Relaxed surfaces of TePo (P3221)

Miller indices refer to the conventional cell with roughly a = 4.5 Å, c = 12.0 Å. A slab's termination, or an adsorbate's site, needn't be the most stable one. Unless it was free, the lattice is the bulk crystal's, which may come from another functional.

A (10-10) slab (12 Po and 12 Te atoms), relaxed in r2SCAN+rVV10:
24
Lattice="4.5048 0 0 0 12.2108 0 0 0 28.4183" pbc="T T F"
Po 1.647 6.155 7.25
Te 1.722 0.039 7.4
Te 3.374 4.094 8.34
Po 3.65 10.236 8.289
Te 1.708 8.207 9.301
Po 1.552 2.058 9.498
Po 3.787 6.091 11.054
Te 3.93 0.001 11.309
Te 1.065 4.061 12.244
Po 1.374 10.176 12.233
Te 3.936 8.132 13.176
Po 3.778 2.023 13.442
Po 1.526 6.118 14.977
Te 1.684 0.008 15.243
Te 3.317 4.079 16.174
Po 3.627 10.176 16.186
Te 1.677 8.14 17.11
Po 1.534 2.049 17.365
Po 3.805 6.083 18.92
Te 3.961 12.144 19.117
Te 1.121 4.046 20.078
Po 1.397 10.116 20.13
Te 3.975 8.102 21.018
Po 3.899 1.986 21.168

A (11-20) slab (15 Po and 15 Te atoms), relaxed in r2SCAN+rVV10 with the first 12 atoms held:
30
Lattice="7.8025 0 0 0 12.2108 0 0 0 25.4006" pbc="T T F"
Te 3.901 8.141 11.191
Po 3.901 2.035 11.493
Po 6.595 6.105 11.655
Po 1.207 10.176 11.655
Te 6.857 0 11.806
Te 0.946 4.07 11.806
Te 0 8.141 13.444
Po 0 2.035 13.746
Po 2.694 6.105 13.907
Po 5.109 10.176 13.907
Te 2.956 0 14.058
Te 4.847 4.07 14.058
Po 6.754 6.094 7.286
Po 1.048 10.187 7.286
Te 6.865 0.001 7.385
Te 0.937 4.069 7.385
Te 0 8.141 9.1
Po 0 2.035 9.311
Po 2.781 6.105 9.377
Po 5.021 10.176 9.377
Te 2.957 0.033 9.557
Te 4.846 4.037 9.557
Te 3.901 8.141 15.65
Po 3.901 2.035 15.894
Te 0.949 4.088 16.24
Po 6.627 6.138 16.225
Po 1.176 10.143 16.225
Te 6.854 12.193 16.24
Te 0 8.141 17.908
Po 0 2.035 18.024

A (01-11) slab (24 Po and 24 Te atoms), relaxed in r2SCAN+rVV10 with the first 18 atoms held:
48
Lattice="9.0096 0 0 -2.2524 12.8189 0 0 0 29.1648" pbc="T T F"
Po -0.697 4.681 12.636
Po 3.808 4.681 12.636
Po 1.394 0.436 12.724
Po 5.899 0.436 12.724
Po 1.555 9.01 12.813
Po 6.06 9.01 12.813
Te 1.706 11.604 14.244
Te 6.211 11.604 14.244
Te -1.161 7.439 14.582
Te 3.344 7.439 14.582
Te 1.706 3.274 14.92
Te 6.211 3.274 14.92
Po 3.646 1.623 16.44
Po 8.151 1.623 16.44
Po 1.555 5.868 16.352
Po 6.06 5.868 16.352
Po -0.697 10.198 16.529
Po 3.808 10.198 16.529
Te 1.771 0.85 7.537
Te 6.33 0.93 7.492
Te 3.998 4.515 7.504
Po 1.742 3.392 8.912
Po 6.334 3.548 8.858
Po 5.963 12.048 8.951
Po 1.521 12.062 8.959
Po 3.985 7.732 9.114
Po -0.565 7.841 9.178
Te 4.007 10.35 10.451
Te -0.483 10.436 10.48
Te 1.196 6.243 10.887
Te 5.736 6.227 10.921
Te 8.394 2.099 11.214
Te 3.89 2.058 11.284
Te 1.638 0.002 17.885
Te 3.895 12.779 17.944
Te 1.227 8.643 18.241
Te 5.7 8.641 18.283
Te -0.488 4.514 18.737
Te 4.006 4.453 18.663
Po 3.937 7.044 19.984
Po -0.513 7.134 20.056
Po 1.498 2.833 20.218
Po 5.981 2.812 20.208
Po 1.829 11.324 20.307
Po 6.243 11.489 20.255
Te 8.517 1.215 21.638
Te 4.089 1.12 21.667
Te -0.508 10.372 21.663

A (11-21) slab (15 Po and 15 Te atoms), relaxed in r2SCAN+rVV10 with the first 11 atoms held:
30
Lattice="7.8025 0 0 3.9013 12.4168 0 0 0 25.9548" pbc="T T F"
Po 6.595 5.313 10.842
Po 9.01 9.316 11.58
Te 6.857 11.29 12.098
Po 7.803 0.931 12.16
Te 4.847 2.876 12.836
Te 7.803 6.99 12.97
Po 2.694 4.905 13.057
Po 5.109 8.908 13.795
Te 10.758 10.882 14.313
Po 3.901 0.523 14.375
Te 0.946 2.467 15.051
Po 8.977 10.188 7.371
Te 6.887 12.133 7.766
Te 7.777 7.816 8.398
Te 4.812 3.751 8.509
Po 2.714 5.865 8.684
Po 5.151 9.705 9.335
Te 10.73 11.622 9.845
Po 3.91 1.394 9.976
Te 8.752 3.299 10.689
Te 3.914 7.445 10.774
Te 3.95 6.564 15.193
Po 6.472 4.599 15.334
Po 8.976 8.467 16.131
Po 7.774 0.134 16.529
Te 6.835 10.429 16.482
Te 4.686 2.029 17.283
Po 2.314 3.684 17.33
Te 7.646 6.235 17.418
Po 7.845 12.037 18.645
